Relaxed point defects in Ge2CuGaP4 (I-42m)

Each is one defect in a periodic cell, named by the atoms that it adds and removes. Nearby atoms may have rearranged, and its site needn't be the most stable one. Unless it was free, the lattice is the bulk crystal's, which may come from another functional.

One interstitial Ga atom (Cu6Ga7Ge12P24, charge +1), loosely relaxed in r2SCAN:
49
Lattice="2.6772 -8.0316 -5.4003 2.6772 8.0316 -5.4003 8.0316 -2.6772 5.4003" pbc="T T T"
Cu 5.374 -0.012 -10.772
Ge 5.383 -2.672 -8.071
Ge 7.999 -0.029 -8.073
P 6.757 -3.97 -6.677
P 3.981 -1.378 -6.701
P 9.334 -1.382 -6.688
P 6.739 1.386 -6.694
P 3.965 3.966 -6.714
Ga 5.381 -5.352 -5.409
Cu 2.696 -2.664 -5.394
Cu 8.038 -2.667 -5.391
Ga 5.353 0.004 -5.406
Ga 10.72 -0.001 -5.384
Cu 8.014 2.672 -5.388
Ga 5.325 5.329 -5.389
P 3.981 -3.987 -4.131
P 9.346 -3.914 -4.073
P 6.727 -1.381 -4.121
P 12.114 -1.379 -4.106
P 3.962 1.376 -4.123
P 9.321 1.386 -4.122
P 6.721 3.955 -4.114
P 3.97 6.72 -4.091
P 6.7 -6.718 -4.041
Ge 2.689 -5.353 -2.706
Ge 5.342 -2.683 -2.731
Ge 10.738 -2.64 -2.685
Ge 2.678 -0.017 -2.726
Ge 8.048 -0.027 -2.736
Ge 5.309 2.693 -2.728
Ge 7.996 5.337 -2.7
Ge 8.001 -5.25 -2.569
P 3.99 -1.372 -1.372
P 6.671 1.33 -1.385
P 9.467 4.111 -1.352
P 9.436 -6.644 -1.253
P 6.559 -3.988 -1.251
P 9.423 -1.272 -1.296
P 1.383 1.205 -1.244
Cu 5.257 -0.085 -0.153
Ga 8.04 -2.659 -0.029
Cu 10.706 0.013 0.003
Ga 8.124 2.791 -0.045
Ga 6.581 1.212 1.235
P 9.401 -4.054 1.261
P 6.678 -1.342 1.343
P 9.443 1.317 1.319
Ge 8.045 -5.361 2.667
Ge 8.144 -0.049 2.832

One interstitial Ga atom (Cu6Ga7Ge12P24, charge +2, atomic moments summing to 0.6 μB), loosely relaxed in r2SCAN:
49
Lattice="2.6772 -8.0316 -5.4003 2.6772 8.0316 -5.4003 8.0316 -2.6772 5.4003" pbc="T T T"
Cu 5.351 -0.014 -10.782
Ge 5.555 -2.665 -8.052
Ge 8.023 -0.014 -8.096
P 9.335 -1.4 -6.714
P 4.096 -1.275 -6.697
P 6.762 1.407 -6.716
P 3.98 3.995 -6.705
P 6.803 -4.028 -6.629
Ga 5.323 -5.379 -5.415
Cu 8.042 -2.653 -5.386
Cu 2.705 2.711 -5.387
Ga 10.625 -0.06 -5.31
Ga 5.45 0.105 -5.297
P 6.683 -6.789 -4.151
P 3.968 -3.97 -4.146
P 6.768 -1.372 -4.082
P 12.14 -1.338 -4.12
P 3.959 1.407 -4.085
P 9.305 1.392 -4.096
P 6.716 3.954 -4.103
P 4.012 6.744 -4.13
P 9.359 -3.969 -4.044
Ge 7.847 -5.386 -2.721
Ge 2.692 -5.321 -2.694
Ge 5.338 -2.665 -2.734
Ge 10.751 -2.477 -2.654
Ge 2.686 -0.037 -2.723
Ge 8.029 0.022 -2.674
Ge 5.358 2.667 -2.684
Ge 8.015 5.317 -2.716
Ga 10.723 -5.332 -2.617
P 9.308 -6.762 -1.345
P 6.592 -4.036 -1.309
P 4.069 -1.302 -1.331
P 1.31 1.223 -1.307
P 6.623 1.277 -1.299
P 9.455 4.077 -1.332
P 9.386 -1.219 -1.245
Cu 10.705 -5.358 -0.078
Ga 8.042 2.685 -0.134
Cu 5.352 -5.343 0.006
Ga 2.706 -2.676 -0.013
Ga 8.023 -2.696 -0.035
Cu 5.338 -0.014 -0.012
P 9.406 -4.066 1.245
P 6.59 -1.365 1.234
P 9.392 1.309 1.364
Ge 8.049 -5.36 2.671
Ge 7.985 -0.202 2.677

One interstitial Ge atom (Cu6Ga6Ge13P24, charge +2), loosely relaxed in r2SCAN:
49
Lattice="2.6772 -8.0316 -5.4003 2.6772 8.0316 -5.4003 8.0316 -2.6772 5.4003" pbc="T T T"
Cu 5.373 0.004 -10.772
Ge 5.373 -2.644 -8.065
Ge 7.99 -0.05 -8.067
Ge 5.365 2.662 -8.101
P 6.754 -3.949 -6.684
P 3.989 -1.362 -6.683
P 9.326 -1.385 -6.684
P 6.751 1.385 -6.696
P 3.956 3.954 -6.727
Ga 5.388 -5.333 -5.417
Cu 2.716 -2.66 -5.383
Cu 8.038 -2.663 -5.381
Ga 5.365 0.02 -5.394
Ga 10.712 -0.012 -5.378
Cu 8.012 2.666 -5.378
Ga 5.312 5.317 -5.404
P 3.977 -4.002 -4.126
P 9.333 -3.915 -4.066
P 6.727 -1.38 -4.113
P 12.105 -1.379 -4.103
P 3.955 1.385 -4.123
P 9.315 1.373 -4.119
P 6.716 3.961 -4.12
P 3.972 6.717 -4.112
P 6.695 -6.706 -4.023
Ge 5.347 -2.699 -2.746
Ge 10.748 -2.649 -2.679
Ge 2.666 -0.016 -2.746
Ge 8.062 -0.049 -2.727
Ge 5.291 2.71 -2.731
Ge 7.976 5.338 -2.69
Ge 8.006 -5.239 -2.543
P 3.973 -1.393 -1.402
P 6.692 1.355 -1.391
P 9.49 4.132 -1.37
P 9.433 -1.285 -1.29
P 9.445 -6.641 -1.223
P 6.56 -3.996 -1.231
P 1.392 1.217 -1.234
Cu 5.235 -0.102 -0.207
Ga 8.053 -2.67 -0.035
Cu 10.699 0.021 0.005
Ga 8.155 2.83 -0.039
Ge 6.536 1.167 1.164
P 9.399 -4.067 1.257
P 9.45 1.323 1.322
P 6.702 -1.345 1.363
Ge 8.039 -5.371 2.66
Ge 8.163 -0.04 2.853

P in place of one Cu atom (Cu5Ga6Ge12P25, charge +4), loosely relaxed in r2SCAN:
48
Lattice="2.6772 -8.0316 -5.4003 2.6772 8.0316 -5.4003 8.0316 -2.6772 5.4003" pbc="T T T"
Ge 5.239 -2.73 -8.059
P 6.723 -3.974 -6.727
P 3.957 -1.384 -6.673
P 9.247 -1.396 -6.724
P 6.742 1.39 -6.661
P 3.98 3.912 -6.71
Cu 2.672 -2.687 -5.39
Cu 7.991 -2.691 -5.41
Ga 5.344 -0.003 -5.364
Cu 2.68 2.67 -5.398
Ga 5.388 -5.297 -5.299
P 6.77 -6.72 -4.108
P 9.278 -3.976 -4.125
P 3.986 -3.924 -4.091
P 6.747 -1.372 -4.109
P 12.069 -1.382 -4.124
P 3.945 1.384 -4.09
P 9.326 1.388 -4.092
P 6.727 3.959 -4.09
P 3.971 6.701 -4.117
Ge 5.368 -7.932 -2.685
Ge 2.786 -5.329 -2.677
Ge 8.015 -5.335 -2.679
Ge 10.658 -2.775 -2.682
Ge 5.402 -2.659 -2.69
Ge 2.733 -0.089 -2.716
Ge 8.044 -0.012 -2.705
Ge 5.34 2.662 -2.7
P 9.413 -6.623 -1.298
P 6.652 -4.053 -1.29
P 4.128 -1.277 -1.284
P 9.453 -1.288 -1.323
P 1.315 1.3 -1.276
P 6.679 1.312 -1.322
P 9.385 4.023 -1.291
Ga 7.968 -7.99 -0.103
Ga 2.745 -2.717 -0.104
Cu 5.365 -5.34 0.009
Ga 8.057 -2.679 -0.024
Cu 5.388 0.041 0.004
P 10.7 5.342 0.001
Ga 7.977 2.619 0.111
P 9.425 -4.057 1.283
P 6.647 -1.305 1.26
P 9.401 1.222 1.308
Ge 8.124 -5.4 2.658
Ge 5.305 -2.607 2.657
Ge 7.925 0.001 2.686

P in place of one Cu atom (Cu5Ga6Ge12P25, charge +2), loosely relaxed in r2SCAN:
48
Lattice="2.6772 -8.0316 -5.4003 2.6772 8.0316 -5.4003 8.0316 -2.6772 5.4003" pbc="T T T"
Ge 8.009 -0.014 -8.107
Ge 5.296 -2.778 -8.016
P 6.73 -4.023 -6.657
P 3.965 -1.389 -6.683
P 9.271 -1.386 -6.685
P 6.735 1.37 -6.709
P 4.001 3.933 -6.699
Ga 5.326 -5.399 -5.378
Cu 8.005 -2.689 -5.389
Ga 5.366 -0.003 -5.398
Cu 2.687 2.682 -5.39
P 2.779 -7.955 -5.299
P 6.704 -6.779 -4.123
P 3.955 -3.996 -4.132
P 9.274 -3.982 -4.096
P 6.748 -1.364 -4.102
P 11.892 -1.336 -4.064
P 4.014 1.411 -4.125
P 9.317 1.445 -4.048
P 6.801 3.963 -4.041
P 4.011 6.503 -4.045
Ge 2.738 -0.036 -2.781
Ge 2.697 -5.372 -2.707
Ge 7.979 -5.378 -2.712
Ge 5.365 -2.688 -2.732
Ge 8.042 0.014 -2.678
Ge 5.376 2.681 -2.681
Ge 10.621 -2.735 -2.646
P 1.313 1.33 -1.48
P 9.399 -6.645 -1.332
P 6.63 -4.068 -1.318
P 4.097 -1.287 -1.326
P 9.411 -1.284 -1.266
P 6.696 1.34 -1.283
P 9.471 4.111 -1.232
Ga 7.941 -7.946 -0.049
Cu 5.351 -5.355 -0.008
Cu 10.695 -5.382 -0.02
Ga 2.787 -2.75 -0.048
Ga 8.011 -2.69 -0.019
Cu 5.364 0.033 -0.033
Ga 8.034 2.71 0.087
P 6.631 -1.29 1.245
P 9.425 -4.057 1.253
P 9.422 1.295 1.276
Ge 7.962 0.036 2.602
Ge 8.134 -5.334 2.715
Ge 5.374 -2.575 2.728

P in place of one Cu atom (Cu5Ga6Ge12P25, charge +3, atomic moments summing to 0.5 μB), loosely relaxed in r2SCAN:
48
Lattice="2.6772 -8.0316 -5.4003 2.6772 8.0316 -5.4003 8.0316 -2.6772 5.4003" pbc="T T T"
Ge 5.274 -2.76 -8.028
P 6.731 -4.005 -6.684
P 3.962 -1.392 -6.677
P 9.26 -1.393 -6.705
P 6.736 1.378 -6.677
P 3.989 3.921 -6.71
P 2.72 -8.002 -5.361
Cu 7.999 -2.688 -5.396
Ga 5.349 -0.005 -5.375
Cu 2.685 2.678 -5.395
Ga 5.358 -5.35 -5.335
P 6.734 -6.752 -4.11
P 3.978 -3.954 -4.109
P 9.279 -3.98 -4.113
P 6.746 -1.367 -4.103
P 11.999 -1.371 -4.098
P 3.976 1.399 -4.104
P 9.327 1.408 -4.08
P 6.759 3.962 -4.07
P 3.978 6.594 -4.063
Ge 5.343 -7.989 -2.693
Ge 7.994 -5.352 -2.695
Ge 2.754 -5.35 -2.694
Ge 10.647 -2.761 -2.667
Ge 5.385 -2.671 -2.704
Ge 2.73 -0.057 -2.741
Ge 8.049 -0.002 -2.693
Ge 5.358 2.67 -2.688
P 1.31 1.342 -1.392
P 9.408 -6.627 -1.317
P 6.644 -4.057 -1.296
P 4.103 -1.284 -1.302
P 9.439 -1.287 -1.298
P 6.683 1.316 -1.306
P 9.42 4.065 -1.27
Ga 7.969 -7.978 -0.083
Ga 2.751 -2.731 -0.071
Cu 10.7 -5.371 0.001
Cu 5.358 -5.349 0.003
Ga 8.04 -2.68 -0.019
Cu 5.367 0.035 -0.014
Ga 8.001 2.662 0.089
P 6.641 -1.292 1.249
P 9.425 -4.056 1.275
P 9.417 1.271 1.285
Ge 7.945 0.037 2.633
Ge 8.123 -5.373 2.682
Ge 5.337 -2.589 2.685

P in place of one Ga atom (Cu6Ga5Ge12P25, charge +1, atomic moments summing to 0.5 μB), loosely relaxed in r2SCAN:
48
Lattice="2.6772 -8.0316 -5.4003 2.6772 8.0316 -5.4003 8.0316 -2.6772 5.4003" pbc="T T T"
Ge 5.418 -2.668 -8.07
Ge 8.047 -0.023 -8.105
P 6.765 -4.001 -6.712
P 9.348 -1.372 -6.701
P 6.674 1.335 -6.678
P 3.957 3.973 -6.715
P 4.018 -1.344 -6.622
Ga 5.367 -5.356 -5.399
Cu 8.031 -2.654 -5.402
Cu 2.698 -2.643 -5.38
P 5.365 -0.008 -5.36
Cu 7.976 2.635 -5.406
Ga 5.34 5.343 -5.403
P 3.984 1.3 -4.172
P 6.744 -6.724 -4.097
P 3.977 -3.975 -4.122
P 9.342 -3.945 -4.073
P 6.659 -1.391 -4.15
P 12.097 -1.365 -4.121
P 9.323 1.385 -4.121
P 6.741 3.986 -4.113
P 3.979 6.742 -4.109
Ge 2.651 -5.336 -2.719
Ge 8.041 -5.348 -2.69
Ge 5.313 -2.713 -2.682
Ge 10.726 -2.608 -2.676
Ge 2.652 -0.049 -2.695
Ge 8.01 0.033 -2.717
Ge 5.396 2.665 -2.723
Ge 10.684 2.676 -2.701
P 9.453 -6.624 -1.305
P 6.625 -4.103 -1.293
P 4.057 -1.301 -1.297
P 9.364 -1.295 -1.313
P 1.305 1.302 -1.306
P 6.634 1.288 -1.3
P 9.416 4.062 -1.294
Ga 8.048 -8.004 -0.007
Ga 8.002 -2.694 0.004
Cu 0.006 0.005 -0.002
Cu 5.344 -0.003 0.008
Cu 10.712 -0.024 -0.01
Ga 8.035 2.684 0.012
P 9.386 -4.069 1.291
P 6.65 -1.292 1.293
P 9.439 1.308 1.321
Ge 5.366 -2.675 2.705
Ge 8.043 -0.001 2.698

Cu in place of one P atom (Cu7Ga6Ge12P23, charge +2), loosely relaxed in r2SCAN:
48
Lattice="2.6772 -8.0316 -5.4003 2.6772 8.0316 -5.4003 8.0316 -2.6772 5.4003" pbc="T T T"
Cu 5.353 -0.004 -10.784
Ge 5.376 -2.697 -8.111
Ge 8.08 -0.054 -8.089
Cu 6.93 1.574 -6.764
P 6.743 -3.969 -6.677
P 9.355 -1.414 -6.688
P 4.038 -1.331 -6.747
P 3.913 3.962 -6.677
Ga 5.342 -5.361 -5.423
Cu 8.057 -2.684 -5.4
Ga 5.398 0.042 -5.417
P 6.725 -6.769 -4.115
P 3.926 -3.97 -4.136
P 9.338 -3.98 -4.116
P 6.759 -1.391 -4.129
P 12.105 -1.362 -4.092
P 9.331 1.301 -4.074
P 3.967 1.395 -4.124
P 6.654 3.99 -4.064
P 3.986 6.74 -4.088
Ge 5.308 -2.67 -2.759
Ge 8.049 -5.388 -2.745
Ge 2.628 -5.298 -2.692
Ge 10.7 -2.668 -2.713
Ge 2.66 -0.013 -2.72
Ge 8.001 -0.046 -2.663
Ge 5.313 2.654 -2.67
Ge 10.683 2.675 -2.7
Ge 8.046 5.327 -2.694
P 6.582 -4.117 -1.385
P 9.436 -6.649 -1.324
P 4.038 -1.311 -1.33
P 9.387 -1.334 -1.283
P 1.292 1.28 -1.309
P 6.634 1.292 -1.299
P 9.421 4.05 -1.277
Cu 10.704 -5.287 -0.062
Ga 8.058 -8.032 -0.039
Ga 2.648 -2.679 -0.042
Ga 7.98 -2.727 -0.006
Cu 5.355 -0.049 -0.028
Cu 10.67 -0.02 0.004
Ga 8.032 2.66 0
Cu 5.527 -5.168 0.242
P 9.388 -4.08 1.301
P 6.63 -1.319 1.304
P 9.409 1.287 1.299
Ge 8.037 -0.021 2.689

Cu in place of one P atom (Cu7Ga6Ge12P23, charge -2), loosely relaxed in r2SCAN:
48
Lattice="2.6772 -8.0316 -5.4003 2.6772 8.0316 -5.4003 8.0316 -2.6772 5.4003" pbc="T T T"
Ge 5.371 -2.63 -8.079
Cu 6.822 1.471 -6.783
P 6.727 -3.969 -6.676
P 9.353 -1.405 -6.75
P 4.069 -1.257 -6.678
P 3.927 3.971 -6.731
Ga 5.328 -5.349 -5.38
Cu 8.046 -2.664 -5.398
Cu 13.368 -2.689 -5.371
Ga 5.568 0.207 -5.35
Ga 5.289 5.333 -5.42
Cu 8.153 2.79 -5.143
P 6.775 -6.776 -4.205
P 3.904 -3.926 -4.192
P 9.34 -3.967 -4.101
P 6.711 -1.408 -4.081
P 12.095 -1.332 -4.102
P 3.951 1.339 -4.075
P 9.352 1.301 -4.083
P 6.658 3.977 -4.071
P 4.013 6.747 -4.095
Ge 8.013 -5.405 -2.771
Ge 5.305 -2.727 -2.757
Ge 5.371 -7.963 -2.659
Ge 2.732 -5.341 -2.657
Ge 10.748 -2.655 -2.711
Ge 8.026 -0.06 -2.697
Ge 2.64 -0.014 -2.685
Ge 5.3 2.649 -2.677
Ge 10.694 2.658 -2.686
Ge 8.021 5.325 -2.69
P 6.56 -4.181 -1.356
P 9.415 -6.64 -1.333
P 4.035 -1.345 -1.321
P 9.395 -1.34 -1.273
P 1.256 1.29 -1.288
P 6.668 1.277 -1.326
P 9.412 4.049 -1.302
Cu 10.713 -5.26 -0.1
Cu 5.381 -0.05 -0.079
Ga 8.043 -8.07 -0.048
Ga 7.977 -2.756 -0.023
Cu 10.696 -0.017 0.022
Ga 8.026 2.664 0.003
P 9.387 -4.083 1.294
P 6.63 -1.336 1.27
P 9.417 1.306 1.315
Ge 8.021 -0.017 2.685

Cu in place of one P atom (Cu7Ga6Ge12P23, charge -4), loosely relaxed in r2SCAN:
48
Lattice="2.6772 -8.0316 -5.4003 2.6772 8.0316 -5.4003 8.0316 -2.6772 5.4003" pbc="T T T"
Cu 5.354 0.022 -10.753
Ge 5.323 -2.678 -8.164
Ge 7.461 0.087 -7.394
Ge 5.419 2.123 -7.381
P 6.793 -3.929 -6.806
P 3.934 -1.446 -6.707
P 9.293 -1.298 -6.71
P 4.014 3.942 -6.695
Ga 5.461 0.104 -5.697
Ga 5.461 -5.247 -5.441
Cu 2.661 -2.729 -5.353
Cu 8.041 -2.659 -5.403
Ga 5.275 5.36 -5.357
Ga 10.715 -0.079 -5.339
P 6.735 -1.288 -4.163
P 3.996 1.31 -4.154
P 9.301 1.413 -4.192
P 6.741 3.913 -4.222
P 6.721 -6.657 -4.058
P 4.077 -3.967 -4.053
P 9.353 -3.963 -4.135
P 12.143 -1.352 -3.974
P 3.978 6.785 -4.006
Cu 4.934 -5.74 -2.764
Ge 8.089 -5.359 -2.756
Ge 5.399 -2.592 -2.775
Ge 8.052 0.024 -2.759
Ge 5.358 2.663 -2.796
Ge 10.732 -2.7 -2.745
Ge 2.689 0.014 -2.679
Ge 10.713 2.641 -2.701
Ge 7.964 5.335 -2.702
P 6.687 -4.042 -1.376
P 9.398 -6.688 -1.271
P 4.045 -1.304 -1.282
P 9.428 -1.293 -1.342
P 1.321 1.338 -1.262
P 6.648 1.307 -1.335
P 9.452 4.091 -1.322
Cu 5.361 -5.359 -0.159
Ga 8.045 -2.672 -0.013
Cu 5.339 0.02 0.01
Cu 10.695 -0.013 0.02
Ga 8.053 2.702 -0.043
P 9.406 -4.047 1.312
P 6.639 -1.32 1.288
P 9.367 1.266 1.285
Ge 8.007 -0.019 2.723

Cu in place of one P atom (Cu7Ga6Ge12P23, charge +1, atomic moments summing to 0.7 μB), loosely relaxed in r2SCAN:
48
Lattice="2.6772 -8.0316 -5.4003 2.6772 8.0316 -5.4003 8.0316 -2.6772 5.4003" pbc="T T T"
Cu 5.358 0.001 -10.782
Ge 5.371 -2.695 -8.114
Ge 8.066 -0.062 -8.016
Ge 5.321 2.74 -8.044
Cu 6.908 1.564 -6.77
P 6.735 -3.981 -6.68
P 9.382 -1.437 -6.688
P 4.033 -1.329 -6.743
P 3.897 3.994 -6.691
Ga 5.333 -5.368 -5.401
Cu 8.055 -2.695 -5.405
Ga 5.429 0.04 -5.433
Ga 5.308 5.36 -5.431
P 6.705 -6.781 -4.102
P 3.917 -3.963 -4.147
P 9.331 -3.99 -4.113
P 6.759 -1.401 -4.129
P 12.114 -1.344 -4.086
P 9.335 1.307 -4.078
P 3.979 1.391 -4.14
P 6.653 3.99 -4.075
P 3.993 6.746 -4.072
Ge 5.302 -2.676 -2.766
Ge 8.036 -5.398 -2.744
Ge 10.713 -2.666 -2.731
Ge 2.672 -0.015 -2.731
Ge 8.003 -0.042 -2.675
Ge 5.316 2.653 -2.678
Ge 10.683 2.685 -2.701
Ge 8.052 5.324 -2.698
P 6.581 -4.114 -1.383
P 9.428 -6.648 -1.319
P 4.039 -1.316 -1.327
P 9.392 -1.333 -1.298
P 1.297 1.275 -1.319
P 6.635 1.289 -1.297
P 9.422 4.054 -1.286
Cu 10.71 -5.289 -0.064
Ga 8.062 -8.045 -0.025
Ga 7.984 -2.718 -0.015
Cu 5.344 -0.037 -0.022
Cu 10.673 -0.019 -0.005
Ga 8.033 2.664 -0.001
Cu 5.529 -5.166 0.244
P 9.385 -4.07 1.283
P 6.635 -1.318 1.291
P 9.407 1.283 1.295
Ge 8.032 -0.017 2.69

Cu in place of one P atom (Cu7Ga6Ge12P23, charge -1, atomic moments summing to 0.6 μB), loosely relaxed in r2SCAN:
48
Lattice="2.6772 -8.0316 -5.4003 2.6772 8.0316 -5.4003 8.0316 -2.6772 5.4003" pbc="T T T"
Cu 5.347 -0.002 -10.771
Ge 5.37 -2.672 -8.109
Ge 8.033 -0.002 -7.969
Cu 6.764 1.46 -6.759
P 6.719 -3.996 -6.677
P 9.365 -1.448 -6.738
P 4.046 -1.312 -6.714
P 3.897 4.008 -6.748
Cu 8.056 -2.709 -5.408
Ga 5.488 0.044 -5.401
Ga 5.279 5.353 -5.441
Ga 5.318 -5.354 -5.344
P 3.898 -3.913 -4.164
P 6.724 -6.779 -4.119
P 9.352 -3.991 -4.1
P 6.746 -1.423 -4.104
P 12.123 -1.309 -4.087
P 3.981 1.339 -4.128
P 9.339 1.303 -4.108
P 6.639 3.974 -4.099
P 4.016 6.752 -4.074
Ge 8.024 -5.4 -2.744
Ge 5.318 -2.7 -2.746
Ge 10.755 -2.649 -2.728
Ge 2.656 0.003 -2.701
Ge 8.025 -0.042 -2.699
Ge 5.307 2.64 -2.689
Ge 10.68 2.69 -2.713
Ge 8.041 5.315 -2.711
Ge 2.708 -5.287 -2.612
P 6.605 -4.115 -1.353
P 9.414 -6.648 -1.317
P 4.041 -1.317 -1.323
P 9.406 -1.322 -1.296
P 1.278 1.293 -1.282
P 6.661 1.286 -1.312
P 9.42 4.058 -1.308
Cu 10.701 -5.273 -0.08
Ga 8.046 -8.085 -0.046
Ga 7.997 -2.698 -0.018
Cu 5.353 -0.018 -0.036
Cu 10.709 -0.021 -0.004
Ga 8.047 2.661 0
Cu 5.496 -5.206 0.216
P 9.388 -4.047 1.276
P 6.635 -1.306 1.277
P 9.426 1.276 1.295
Ge 8.029 -0.014 2.697

Cu in place of one P atom (Cu7Ga6Ge12P23, charge -3, atomic moments summing to 0.5 μB), loosely relaxed in r2SCAN:
48
Lattice="2.6772 -8.0316 -5.4003 2.6772 8.0316 -5.4003 8.0316 -2.6772 5.4003" pbc="T T T"
Cu 5.356 0.019 -10.757
Ge 5.31 -2.682 -8.147
Ge 7.539 0.032 -7.49
Ge 5.37 2.196 -7.49
P 6.769 -3.936 -6.782
P 3.938 -1.432 -6.702
P 9.329 -1.345 -6.698
P 3.976 3.963 -6.669
Ga 5.483 0.146 -5.756
Ga 5.436 -5.266 -5.424
Cu 2.665 -2.718 -5.36
Cu 8.033 -2.662 -5.401
Ga 10.738 -0.061 -5.36
Ga 5.295 5.384 -5.371
P 6.729 -1.275 -4.189
P 4.002 1.317 -4.167
P 6.717 3.951 -4.171
P 6.719 -6.684 -4.064
P 9.343 -3.967 -4.137
P 9.336 1.386 -4.146
P 4.045 -3.976 -4.049
P 12.132 -1.36 -3.984
P 3.975 6.778 -4.006
Ge 8.087 -5.375 -2.769
Ge 5.385 -2.585 -2.806
Ge 5.336 2.657 -2.772
Cu 4.97 -5.72 -2.705
Ge 10.716 -2.711 -2.737
Ge 2.694 0.017 -2.692
Ge 8.035 0.003 -2.748
Ge 10.725 2.656 -2.69
Ge 7.994 5.339 -2.696
P 6.666 -4.053 -1.415
P 9.411 -6.679 -1.282
P 4.053 -1.299 -1.301
P 9.41 -1.314 -1.331
P 1.32 1.324 -1.268
P 6.642 1.3 -1.333
P 9.442 4.076 -1.307
Cu 5.448 -5.268 -0.024
Ga 8.022 -2.693 -0.003
Cu 5.341 0.012 0.003
Cu 10.679 -0.024 0.021
Ga 8.037 2.686 -0.034
P 9.407 -4.054 1.307
P 6.634 -1.319 1.289
P 9.364 1.264 1.287
Ge 8.013 -0.026 2.724

Cu in place of one Ga atom (Cu7Ga5Ge12P24, charge -2), relaxed in r2SCAN:
48
Lattice="2.6772 -8.0316 -5.4003 2.6772 8.0316 -5.4003 8.0316 -2.6772 5.4003" pbc="T T T"
Cu 5.351 0.002 -10.788
Ge 5.306 -2.651 -8.056
Ge 7.985 0.04 -8.068
Ge 5.408 2.651 -8.066
P 6.737 -3.96 -6.706
P 9.311 -1.377 -6.7
P 3.981 3.964 -6.699
P 4.034 -1.321 -6.633
P 6.686 1.331 -6.629
Ga 5.354 -5.338 -5.399
Cu 8.023 -2.67 -5.373
Cu 5.356 0.008 -5.392
Ga 10.708 -0.009 -5.388
Cu 2.681 2.681 -5.372
P 6.679 -1.32 -4.176
P 4.02 1.325 -4.178
P 6.726 -6.739 -4.103
P 3.972 -3.963 -4.106
P 9.325 -3.977 -4.104
P 12.088 -1.376 -4.083
P 9.316 1.374 -4.106
P 6.722 3.961 -4.109
P 3.968 6.725 -4.092
Ge 8.03 -5.358 -2.702
Ge 10.742 -2.724 -2.663
Ge 5.401 -2.649 -2.745
Ge 8.003 -0.055 -2.727
Ge 2.715 0.037 -2.73
Ge 5.296 2.644 -2.733
Ge 10.712 2.666 -2.703
Ge 8.01 5.344 -2.696
P 9.415 -6.657 -1.298
P 6.656 -4.057 -1.308
P 4.068 -1.299 -1.318
P 9.438 -1.297 -1.303
P 1.296 1.29 -1.302
P 6.649 1.294 -1.324
P 9.413 4.054 -1.293
Cu 5.355 -5.351 -0.017
Cu 10.713 -5.344 -0.022
Ga 2.679 -2.667 -0.001
Ga 8.049 -2.677 -0.009
Cu 5.354 0.004 -0.004
Ga 8.015 2.663 0.005
P 9.419 -4.056 1.3
P 6.643 -1.31 1.291
P 9.404 1.294 1.3
Ge 8.028 -0.009 2.699

Cu in place of one Ga atom (Cu7Ga5Ge12P24, charge -1, atomic moments summing to 0.7 μB), relaxed in r2SCAN:
48
Lattice="2.6772 -8.0316 -5.4003 2.6772 8.0316 -5.4003 8.0316 -2.6772 5.4003" pbc="T T T"
Ge 5.316 -2.649 -8.07
Ge 7.998 0.034 -8.087
P 6.728 -3.961 -6.705
P 9.32 -1.369 -6.707
P 4.012 -1.332 -6.656
P 6.707 1.34 -6.656
P 3.992 3.966 -6.705
Ga 5.35 -5.342 -5.401
Cu 13.379 -2.678 -5.392
Cu 7.999 -2.643 -5.38
Cu 5.356 0.004 -5.43
Ga 10.712 -0.005 -5.392
Cu 2.712 2.654 -5.375
Ga 5.354 5.358 -5.392
P 6.729 -6.732 -4.109
P 3.97 -3.963 -4.113
P 9.307 -3.964 -4.104
P 12.09 -1.378 -4.089
P 6.661 -1.297 -4.136
P 4.038 1.296 -4.135
P 9.321 1.38 -4.109
P 6.731 3.96 -4.108
P 3.967 6.73 -4.097
Ge 2.726 -5.381 -2.679
Ge 8.021 -5.362 -2.696
Ge 5.37 -2.662 -2.72
Ge 10.736 -2.708 -2.678
Ge 2.691 0.008 -2.703
Ge 8.024 -0.024 -2.711
Ge 5.324 2.657 -2.719
Ge 10.712 2.665 -2.704
Ge 8.015 5.343 -2.698
P 9.418 -6.651 -1.298
P 6.652 -4.054 -1.308
P 4.064 -1.299 -1.297
P 9.432 -1.303 -1.3
P 1.29 1.291 -1.3
P 6.648 1.291 -1.31
P 9.417 4.054 -1.298
Cu 5.356 -5.353 -0.021
Cu 10.713 -5.344 -0.02
Ga 8.042 -2.68 -0.005
Cu 5.353 0.004 0.003
Ga 8.021 2.669 -0.008
P 9.418 -4.06 1.295
P 6.643 -1.308 1.29
P 9.419 1.278 1.3
Ge 8.021 -0.013 2.702

Cu in place of one Ge atom (Cu7Ga6Ge11P24, charge -3), relaxed in r2SCAN:
48
Lattice="2.6772 -8.0316 -5.4003 2.6772 8.0316 -5.4003 8.0316 -2.6772 5.4003" pbc="T T T"
Ge 5.351 -2.665 -8.099
Cu 5.355 2.675 -8.09
Ge 7.984 0.023 -8.036
P 6.707 1.425 -6.755
P 6.735 -3.986 -6.71
P 3.968 -1.362 -6.714
P 9.334 -1.382 -6.712
P 4.016 3.929 -6.746
Ga 5.431 0.021 -5.453
Cu 2.691 -2.654 -5.397
Cu 8.033 -2.683 -5.401
Cu 13.371 -2.68 -5.395
Cu 8.039 2.645 -5.399
Ga 5.284 5.331 -5.436
Ga 5.312 -5.292 -5.341
Ga 10.734 -0.072 -5.342
P 6.701 -6.738 -4.09
P 3.907 -4.006 -4.053
P 9.318 -3.995 -4.088
P 6.731 -1.383 -4.088
P 12.152 -1.336 -4.055
P 3.989 1.371 -4.135
P 9.351 1.38 -4.1
P 6.735 3.975 -4.138
P 3.98 6.74 -4.101
Ge 5.311 -2.718 -2.76
Ge 10.764 -2.643 -2.773
Ge 8.017 -5.378 -2.681
Ge 2.692 0.002 -2.701
Ge 8.053 -0.005 -2.71
Ge 5.356 2.681 -2.731
Ge 8.018 5.34 -2.701
Ge 10.74 2.623 -2.633
P 9.402 -6.655 -1.259
P 6.637 -4.063 -1.301
P 4.063 -1.313 -1.303
P 9.436 -1.305 -1.309
P 1.3 1.301 -1.29
P 6.652 1.297 -1.315
P 9.421 4.059 -1.313
Ga 8.04 -2.682 -0.011
Cu 5.343 0.011 0.004
Cu 10.707 0.018 0
Ga 8.031 2.686 0.001
P 9.401 -4.055 1.313
P 6.649 -1.298 1.295
P 9.403 1.288 1.304
Ge 8.019 0.01 2.726
